Relaxed structures from a DFT study of these cases:
- 1,3-diisopropylimidazol-2-ylidene adsorbed on bare Ru(0001)
- the reaction IiPr → C9H15N2* + H* (by C-H scission; IiPr = 1,3-diisopropylimidazol-2-ylidene) on bare Ru(0001)

They can include metastable forms and reference structures, such as a clean host or a free molecule. Learned potentials proposed many of the starting structures, and made any amorphous part.

A slab (C9H16N2Ru64), relaxed in r2SCAN+rVV10 with the first 32 atoms held:
91
Lattice="10.788 0 0 -5.394 9.3427 0 0 0 30" pbc="T T F"
Ru 0 1.557 6
Ru 2.697 1.557 6
Ru 5.394 1.557 6
Ru 8.091 1.557 6
Ru -1.348 3.893 6
Ru 1.348 3.893 6
Ru 4.045 3.893 6
Ru 6.743 3.893 6
Ru -2.697 6.228 6
Ru 0 6.228 6
Ru 2.697 6.228 6
Ru 5.394 6.228 6
Ru -4.045 8.564 6
Ru -1.348 8.564 6
Ru 1.348 8.564 6
Ru 4.045 8.564 6
Ru 1.348 0.779 8.126
Ru 4.045 0.779 8.126
Ru 6.743 0.779 8.126
Ru 9.44 0.779 8.126
Ru 0 3.114 8.126
Ru 2.697 3.114 8.126
Ru 5.394 3.114 8.126
Ru 8.091 3.114 8.126
Ru -1.348 5.45 8.126
Ru 1.348 5.45 8.126
Ru 4.045 5.45 8.126
Ru 6.743 5.45 8.126
Ru -2.697 7.786 8.126
Ru 0 7.786 8.126
Ru 2.697 7.786 8.126
Ru 5.394 7.786 8.126
Ru -0.004 1.536 10.241
Ru 2.698 1.529 10.233
Ru 5.389 1.55 10.249
Ru -1.363 3.913 10.239
Ru 1.342 3.909 10.223
Ru 4.056 3.915 10.233
Ru 8.091 1.552 10.251
Ru 6.74 3.886 10.252
Ru -2.709 6.238 10.259
Ru 0.016 6.222 10.264
Ru 2.675 6.224 10.259
Ru 5.398 6.235 10.26
Ru -4.046 8.591 10.266
Ru -1.354 8.562 10.259
Ru 1.347 8.56 10.251
Ru 4.045 8.563 10.262
Ru 4.067 0.729 12.296
Ru 9.408 0.732 12.296
Ru 6.738 0.773 12.294
Ru -0.081 3.102 12.277
Ru 2.766 3.104 12.251
Ru 5.414 3.123 12.279
Ru 8.059 3.115 12.284
Ru 6.728 5.439 12.298
Ru -1.392 5.5 12.301
Ru 4.083 5.496 12.293
Ru -2.705 7.794 12.306
Ru 0.013 7.775 12.307
Ru 2.676 7.765 12.31
Ru 5.395 7.789 12.309
Ru 1.35 5.432 12.461
Ru 1.351 0.816 12.578
C 1.321 3.859 13.895
N 0.178 3.044 14.339
N 2.498 3.082 14.307
C 0.655 1.664 14.472
C 2.081 1.698 14.475
H 5.14 2.604 14.581
H -1.567 5.304 14.604
H 8.108 3.141 14.66
H 3.679 4.673 14.854
H 0.066 1.016 15.107
H 2.712 1.067 15.086
C 3.409 3.712 15.313
H 8.856 1.693 15.351
H -0.001 5.58 15.391
C 8.761 2.773 15.468
C 4.662 2.892 15.53
C -0.702 3.512 15.463
C -0.925 5.008 15.452
H 4.463 1.973 16.088
H 5.383 3.485 16.094
H 8.243 2.974 16.408
H -0.141 3.243 16.37
H -1.47 5.288 16.356
H 1.823 4.638 16.46
C 2.666 3.964 16.616
H 2.303 3.027 17.047
H 3.342 4.425 17.337

A slab (C9H16N2Ru64), relaxed in r2SCAN+rVV10 with the first 32 atoms held:
91
Lattice="10.788 0 0 -5.394 9.3427 0 0 0 30" pbc="T T F"
Ru 0 1.557 6
Ru 2.697 1.557 6
Ru 5.394 1.557 6
Ru 8.091 1.557 6
Ru -1.348 3.893 6
Ru 1.348 3.893 6
Ru 4.045 3.893 6
Ru 6.743 3.893 6
Ru -2.697 6.228 6
Ru 0 6.228 6
Ru 2.697 6.228 6
Ru 5.394 6.228 6
Ru -4.045 8.564 6
Ru -1.348 8.564 6
Ru 1.348 8.564 6
Ru 4.045 8.564 6
Ru 1.348 0.779 8.126
Ru 4.045 0.779 8.126
Ru 6.743 0.779 8.126
Ru 9.44 0.779 8.126
Ru 0 3.114 8.126
Ru 2.697 3.114 8.126
Ru 5.394 3.114 8.126
Ru 8.091 3.114 8.126
Ru -1.348 5.45 8.126
Ru 1.348 5.45 8.126
Ru 4.045 5.45 8.126
Ru 6.743 5.45 8.126
Ru -2.697 7.786 8.126
Ru 0 7.786 8.126
Ru 2.697 7.786 8.126
Ru 5.394 7.786 8.126
Ru 0.001 1.556 10.245
Ru -1.351 3.897 10.245
Ru 1.35 3.896 10.25
Ru 4.033 3.896 10.245
Ru 6.743 3.901 10.25
Ru 2.692 6.22 10.245
Ru 5.393 1.548 10.251
Ru 2.69 1.559 10.258
Ru 8.09 1.56 10.252
Ru -2.697 6.228 10.255
Ru -0.004 6.226 10.258
Ru 5.38 6.224 10.252
Ru -4.049 8.568 10.255
Ru -1.356 8.563 10.262
Ru 1.34 8.573 10.251
Ru 4.05 8.564 10.251
Ru 1.359 0.801 12.299
Ru 4.038 0.774 12.304
Ru 6.737 0.779 12.294
Ru 9.431 0.806 12.288
Ru 0 3.118 12.3
Ru 2.69 3.118 12.307
Ru 5.388 3.071 12.279
Ru 8.108 3.1 12.287
Ru 1.344 5.447 12.306
Ru -1.326 5.453 12.298
Ru -2.669 7.804 12.304
Ru -0.01 7.787 12.304
Ru 2.654 7.807 12.279
Ru 3.997 5.425 12.402
Ru 6.771 5.429 12.355
Ru 5.387 7.827 12.357
C 5.125 6.08 13.946
H 5.707 3.411 14.369
H 3.107 7.912 14.372
N 6.281 5.416 14.525
N 5.129 7.408 14.533
H 9.933 0.645 14.751
H 8.217 3.613 14.762
C 6.127 4.063 15.161
C 3.881 7.956 15.163
C 6.994 6.383 15.277
C 6.322 7.539 15.284
C 9.469 0.06 15.557
C 7.473 3.508 15.565
H -2.821 6.16 15.68
H -4.175 8.491 15.695
H 8.493 0.496 15.766
H 7.36 2.445 15.777
H 4.131 4.31 15.933
H 3.098 6.111 15.952
C 5.129 4.075 16.301
C 3.394 7.095 16.311
H 10.087 0.158 16.454
H 7.862 3.996 16.463
H 5.099 3.082 16.752
H 2.52 7.57 16.759
H 5.414 4.796 17.071
H 4.162 6.988 17.081

A slab (C9H16N2Ru64), relaxed in r2SCAN+rVV10 with the first 32 atoms held:
91
Lattice="10.788 0 0 -5.394 9.3427 0 0 0 30" pbc="T T F"
Ru 0 1.557 6
Ru 2.697 1.557 6
Ru 5.394 1.557 6
Ru 8.091 1.557 6
Ru -1.348 3.893 6
Ru 1.348 3.893 6
Ru 4.045 3.893 6
Ru 6.743 3.893 6
Ru -2.697 6.228 6
Ru 0 6.228 6
Ru 2.697 6.228 6
Ru 5.394 6.228 6
Ru -4.045 8.564 6
Ru -1.348 8.564 6
Ru 1.348 8.564 6
Ru 4.045 8.564 6
Ru 1.348 0.779 8.126
Ru 4.045 0.779 8.126
Ru 6.743 0.779 8.126
Ru 9.44 0.779 8.126
Ru 0 3.114 8.126
Ru 2.697 3.114 8.126
Ru 5.394 3.114 8.126
Ru 8.091 3.114 8.126
Ru -1.348 5.45 8.126
Ru 1.348 5.45 8.126
Ru 4.045 5.45 8.126
Ru 6.743 5.45 8.126
Ru -2.697 7.786 8.126
Ru 0 7.786 8.126
Ru 2.697 7.786 8.126
Ru 5.394 7.786 8.126
Ru 2.698 1.558 10.249
Ru 5.39 1.566 10.245
Ru -2.707 6.227 10.245
Ru 0.007 6.238 10.249
Ru -1.349 8.565 10.241
Ru 1.344 8.555 10.25
Ru -0.009 1.562 10.254
Ru 8.1 1.573 10.251
Ru -1.359 3.878 10.251
Ru 1.348 3.891 10.255
Ru 4.045 3.891 10.259
Ru 6.751 3.888 10.256
Ru 2.694 6.23 10.252
Ru 5.396 6.232 10.262
Ru -4.046 8.563 10.251
Ru 4.048 8.566 10.259
Ru 1.347 0.783 12.301
Ru 4.028 0.774 12.294
Ru 6.74 0.765 12.272
Ru 9.455 0.774 12.306
Ru 0.016 3.092 12.298
Ru 2.695 3.111 12.306
Ru 5.37 3.135 12.299
Ru -1.353 5.466 12.27
Ru 1.366 5.463 12.296
Ru 4.041 5.45 12.305
Ru 6.723 5.46 12.306
Ru -2.698 7.796 12.298
Ru -0.005 7.789 12.292
Ru 2.692 7.773 12.3
Ru 5.397 7.789 12.309
Ru 8.096 3.114 12.551
H 6.467 1.148 14.16
H -1.051 5.089 14.156
C 8.101 3.118 14.678
C 6.582 1.132 15.262
C -1.16 5.101 15.258
H -2.783 6.531 15.304
H -1.167 7.24 15.349
H 2.817 9.052 15.294
H 4.521 0.57 15.412
H 0.636 3.91 15.45
H 0.903 5.655 15.404
H 1.205 8.336 15.352
H 4.783 2.316 15.471
N 7.45 2.268 15.553
N -2.033 3.969 15.55
C -1.777 6.409 15.712
C 1.814 9.169 15.71
C 5.179 1.353 15.801
C 0.244 4.872 15.789
H -1.823 6.462 16.804
H 1.87 9.116 16.801
H 5.157 1.31 16.893
C 7.696 2.585 16.869
C 8.514 3.652 16.867
H 0.27 4.906 16.881
H 7.269 2.028 17.683
H -1.845 4.209 17.679

A slab (C9H16N2Ru64), relaxed in r2SCAN+rVV10 with the first 32 atoms held:
91
Lattice="10.788 0 0 -5.394 9.3427 0 0 0 30" pbc="T T F"
Ru 0 1.557 6
Ru 2.697 1.557 6
Ru 5.394 1.557 6
Ru 8.091 1.557 6
Ru -1.348 3.893 6
Ru 1.348 3.893 6
Ru 4.045 3.893 6
Ru 6.743 3.893 6
Ru -2.697 6.228 6
Ru 0 6.228 6
Ru 2.697 6.228 6
Ru 5.394 6.228 6
Ru -4.045 8.564 6
Ru -1.348 8.564 6
Ru 1.348 8.564 6
Ru 4.045 8.564 6
Ru 1.348 0.779 8.126
Ru 4.045 0.779 8.126
Ru 6.743 0.779 8.126
Ru 9.44 0.779 8.126
Ru 0 3.114 8.126
Ru 2.697 3.114 8.126
Ru 5.394 3.114 8.126
Ru 8.091 3.114 8.126
Ru -1.348 5.45 8.126
Ru 1.348 5.45 8.126
Ru 4.045 5.45 8.126
Ru 6.743 5.45 8.126
Ru -2.697 7.786 8.126
Ru 0 7.786 8.126
Ru 2.697 7.786 8.126
Ru 5.394 7.786 8.126
Ru -0.009 1.566 10.249
Ru 2.704 1.556 10.245
Ru -1.349 3.883 10.25
Ru 1.345 3.894 10.241
Ru 0.001 6.238 10.245
Ru 2.692 6.228 10.249
Ru 5.389 1.56 10.261
Ru 8.089 1.559 10.253
Ru 4.041 3.892 10.251
Ru 6.736 3.894 10.258
Ru -2.709 6.245 10.252
Ru 5.4 6.234 10.254
Ru -4.04 8.55 10.252
Ru -1.362 8.558 10.256
Ru 1.345 8.564 10.26
Ru 4.043 8.562 10.256
Ru 1.346 0.794 12.27
Ru 4.059 0.787 12.304
Ru 6.741 0.779 12.305
Ru 9.415 0.792 12.297
Ru -0.002 3.118 12.292
Ru 2.691 3.127 12.298
Ru 5.384 3.118 12.307
Ru 8.09 3.101 12.3
Ru -1.352 5.438 12.27
Ru 1.359 5.445 12.296
Ru 6.719 5.446 12.305
Ru 4.041 5.455 12.3
Ru 0.016 7.806 12.299
Ru 2.692 7.782 12.307
Ru 5.373 7.765 12.299
Ru -2.707 7.784 12.555
H 1.105 0.452 14.163
H -1.114 5.774 14.165
C -2.707 7.781 14.681
C 1.23 0.472 15.263
H 2.911 1.835 15.255
H 1.326 2.608 15.334
H -1.304 3.619 15.346
H 7.888 4.369 15.261
C -1.239 5.756 15.264
H 9.988 1.121 15.44
H 0.803 5.14 15.424
H 0.588 6.89 15.501
H 4.779 8.709 15.495
N -2.079 6.912 15.555
N -3.336 8.649 15.555
C 1.911 1.757 15.689
C -1.902 4.464 15.696
C -0.173 0.311 15.82
C 0.164 5.935 15.818
H 1.988 1.816 16.779
H -1.979 4.408 16.786
H -0.179 0.355 16.912
H 0.176 5.879 16.909
C -2.316 7.235 16.871
C -3.104 8.325 16.871
H -1.905 6.666 17.684
H -3.514 8.894 17.684

A slab (C9H16N2Ru64), relaxed in r2SCAN+rVV10 with the first 32 atoms held:
91
Lattice="10.788 0 0 -5.394 9.3427 0 0 0 30" pbc="T T F"
Ru 0 1.557 6
Ru 2.697 1.557 6
Ru 5.394 1.557 6
Ru 8.091 1.557 6
Ru -1.348 3.893 6
Ru 1.348 3.893 6
Ru 4.045 3.893 6
Ru 6.743 3.893 6
Ru -2.697 6.228 6
Ru 0 6.228 6
Ru 2.697 6.228 6
Ru 5.394 6.228 6
Ru -4.045 8.564 6
Ru -1.348 8.564 6
Ru 1.348 8.564 6
Ru 4.045 8.564 6
Ru 1.348 0.779 8.126
Ru 4.045 0.779 8.126
Ru 6.743 0.779 8.126
Ru 9.44 0.779 8.126
Ru 0 3.114 8.126
Ru 2.697 3.114 8.126
Ru 5.394 3.114 8.126
Ru 8.091 3.114 8.126
Ru -1.348 5.45 8.126
Ru 1.348 5.45 8.126
Ru 4.045 5.45 8.126
Ru 6.743 5.45 8.126
Ru -2.697 7.786 8.126
Ru 0 7.786 8.126
Ru 2.697 7.786 8.126
Ru 5.394 7.786 8.126
Ru 8.078 1.565 10.225
Ru 1.35 3.895 10.246
Ru 0.002 6.227 10.248
Ru 2.696 6.226 10.246
Ru -0.01 1.551 10.255
Ru 2.704 1.554 10.254
Ru 5.392 1.55 10.257
Ru -1.35 3.889 10.257
Ru 4.041 3.896 10.259
Ru 6.748 3.898 10.257
Ru -2.7 6.234 10.254
Ru 5.4 6.224 10.253
Ru -4.046 8.564 10.254
Ru -1.355 8.565 10.254
Ru 1.351 8.568 10.256
Ru 4.046 8.576 10.254
Ru 4.075 0.775 12.3
Ru 6.744 0.781 12.301
Ru 2.72 3.128 12.289
Ru 5.397 3.113 12.298
Ru 8.089 3.111 12.301
Ru -0.009 3.158 12.289
Ru 4.045 5.424 12.288
Ru 6.76 5.426 12.3
Ru -1.35 5.46 12.303
Ru 1.346 5.451 12.296
Ru -2.663 7.767 12.307
Ru -0.009 7.782 12.303
Ru 2.654 7.771 12.288
Ru 1.377 0.811 12.352
Ru 9.42 0.79 12.399
Ru 5.381 7.745 12.352
C 10.51 0.16 13.975
H 0.34 2.827 14.372
H 3.118 7.629 14.369
N 0.888 0.814 14.535
N 5.133 8.168 14.539
H 2.845 2.596 14.777
H 4.572 5.58 14.785
C 0.749 2.171 15.166
C 3.888 7.609 15.166
C -4.457 8.031 15.282
C -3.787 9.187 15.278
C 2.099 2.71 15.575
C 4.098 6.171 15.582
H 2.582 0.068 15.677
H 6.623 7.076 15.685
H 1.996 3.775 15.784
H 3.125 5.727 15.791
H 8.476 0.115 15.925
H 9.537 1.935 15.934
C -0.253 2.168 16.303
C 3.382 8.48 16.299
H 2.477 2.22 16.477
H 4.71 6.094 16.484
H -0.279 3.163 16.749
H 2.508 8.003 16.745
H 0.028 1.45 17.077
H 4.143 8.601 17.074

A slab (C9H16N2Ru64), relaxed in r2SCAN+rVV10 with the first 32 atoms held:
91
Lattice="10.788 0 0 -5.394 9.3427 0 0 0 30" pbc="T T F"
Ru 0 1.557 6
Ru 2.697 1.557 6
Ru 5.394 1.557 6
Ru 8.091 1.557 6
Ru -1.348 3.893 6
Ru 1.348 3.893 6
Ru 4.045 3.893 6
Ru 6.743 3.893 6
Ru -2.697 6.228 6
Ru 0 6.228 6
Ru 2.697 6.228 6
Ru 5.394 6.228 6
Ru -4.045 8.564 6
Ru -1.348 8.564 6
Ru 1.348 8.564 6
Ru 4.045 8.564 6
Ru 1.348 0.779 8.126
Ru 4.045 0.779 8.126
Ru 6.743 0.779 8.126
Ru 9.44 0.779 8.126
Ru 0 3.114 8.126
Ru 2.697 3.114 8.126
Ru 5.394 3.114 8.126
Ru 8.091 3.114 8.126
Ru -1.348 5.45 8.126
Ru 1.348 5.45 8.126
Ru 4.045 5.45 8.126
Ru 6.743 5.45 8.126
Ru -2.697 7.786 8.126
Ru 0 7.786 8.126
Ru 2.697 7.786 8.126
Ru 5.394 7.786 8.126
Ru 5.385 1.556 10.239
Ru -1.34 3.885 10.245
Ru -4.048 8.559 10.25
Ru -1.352 8.572 10.238
Ru 1.35 8.563 10.247
Ru -0.004 1.579 10.272
Ru 2.692 1.56 10.25
Ru 8.103 1.559 10.254
Ru 1.329 3.885 10.273
Ru 4.049 3.898 10.251
Ru 6.736 3.887 10.251
Ru -2.699 6.238 10.25
Ru 0.005 6.217 10.255
Ru 2.69 6.232 10.257
Ru 5.387 6.232 10.251
Ru 4.04 8.568 10.256
Ru 1.342 0.762 12.316
Ru 4.081 0.756 12.278
Ru 6.731 0.783 12.296
Ru 9.405 0.781 12.309
Ru 2.71 3.127 12.315
Ru 5.413 3.116 12.286
Ru 8.079 3.073 12.281
Ru -1.326 5.478 12.277
Ru 1.336 5.479 12.311
Ru 4.061 5.47 12.293
Ru 6.693 5.476 12.276
Ru -2.691 7.775 12.285
Ru -0.008 7.794 12.296
Ru 2.694 7.79 12.309
Ru 5.385 7.758 12.292
Ru -0.086 3.177 12.653
H -2.346 4.725 14.096
H 0.77 0.837 14.152
H 2.469 3.547 14.194
H 2.466 0.187 14.583
H 3.788 2.312 14.623
C -0.213 3.318 14.799
C 1.562 0.685 14.942
C 2.932 2.888 14.981
C -2.332 4.732 15.207
H -3.052 6.743 15.245
H 7.14 3.014 15.321
H 6.319 4.576 15.264
H -1.293 6.628 15.364
H 1.046 0.008 15.628
C 1.86 2.015 15.601
N -1.153 3.961 15.591
H 3.293 3.634 15.694
C 7.182 4.046 15.676
C -2.231 6.171 15.686
N 0.626 2.786 15.768
H 2.186 1.794 16.621
H 7.106 4.056 16.767
H -2.311 6.236 16.775
C -0.899 3.822 16.935
C 0.219 3.087 17.047
H -1.532 4.258 17.685
H 0.763 2.75 17.911

A slab (C9H16N2Ru64), relaxed in r2SCAN+rVV10 with the first 32 atoms held:
91
Lattice="10.788 0 0 -5.394 9.3427 0 0 0 30" pbc="T T F"
Ru 0 1.557 6
Ru 2.697 1.557 6
Ru 5.394 1.557 6
Ru 8.091 1.557 6
Ru -1.348 3.893 6
Ru 1.348 3.893 6
Ru 4.045 3.893 6
Ru 6.743 3.893 6
Ru -2.697 6.228 6
Ru 0 6.228 6
Ru 2.697 6.228 6
Ru 5.394 6.228 6
Ru -4.045 8.564 6
Ru -1.348 8.564 6
Ru 1.348 8.564 6
Ru 4.045 8.564 6
Ru 1.348 0.779 8.126
Ru 4.045 0.779 8.126
Ru 6.743 0.779 8.126
Ru 9.44 0.779 8.126
Ru 0 3.114 8.126
Ru 2.697 3.114 8.126
Ru 5.394 3.114 8.126
Ru 8.091 3.114 8.126
Ru -1.348 5.45 8.126
Ru 1.348 5.45 8.126
Ru 4.045 5.45 8.126
Ru 6.743 5.45 8.126
Ru -2.697 7.786 8.126
Ru 0 7.786 8.126
Ru 2.697 7.786 8.126
Ru 5.394 7.786 8.126
Ru -0.01 1.525 10.226
Ru 2.698 1.536 10.233
Ru 5.393 1.551 10.249
Ru 8.082 1.558 10.242
Ru -1.372 3.902 10.228
Ru 1.356 3.913 10.213
Ru 4.057 3.912 10.236
Ru 6.742 3.878 10.25
Ru -2.703 6.247 10.242
Ru 0.016 6.236 10.28
Ru 2.667 6.227 10.257
Ru 5.389 6.241 10.268
Ru -4.045 8.589 10.263
Ru -1.355 8.562 10.263
Ru 1.344 8.561 10.264
Ru 4.042 8.56 10.258
Ru -0.049 3.073 12.229
Ru 4.066 0.745 12.298
Ru 9.399 0.742 12.291
Ru 6.739 0.796 12.299
Ru 2.762 3.11 12.253
Ru 5.41 3.1 12.297
Ru -1.39 5.467 12.306
Ru 4.057 5.506 12.311
Ru 6.703 5.477 12.289
Ru -2.715 7.809 12.3
Ru 0.018 7.804 12.317
Ru 2.679 7.759 12.31
Ru 5.387 7.815 12.307
Ru 8.113 3.18 12.361
Ru 1.347 0.806 12.545
Ru 1.33 5.43 12.455
H 5.389 4.703 13.377
C 1.189 3.843 13.898
C -2.087 4.225 14.186
H -1.683 5.315 14.157
N 0.072 2.979 14.295
N 2.379 3.088 14.307
C 0.58 1.625 14.454
C 2 1.693 14.46
H 4.963 2.581 14.771
H 7.78 4.41 14.751
H 3.51 4.684 14.941
H -0.004 0.935 15.04
H 2.643 1.072 15.066
H 8.604 1.597 15.139
C -1.105 3.48 15.087
C 3.212 3.724 15.377
C 4.447 2.901 15.685
C 8.988 2.353 15.832
H -0.675 4.172 15.823
H 4.21 2.01 16.273
H 5.142 3.511 16.266
H 8.132 2.777 16.359
H 1.555 4.669 16.398
H 9.636 1.883 16.573
C 2.364 3.97 16.616
H 1.938 3.035 16.992
H 2.983 4.398 17.406
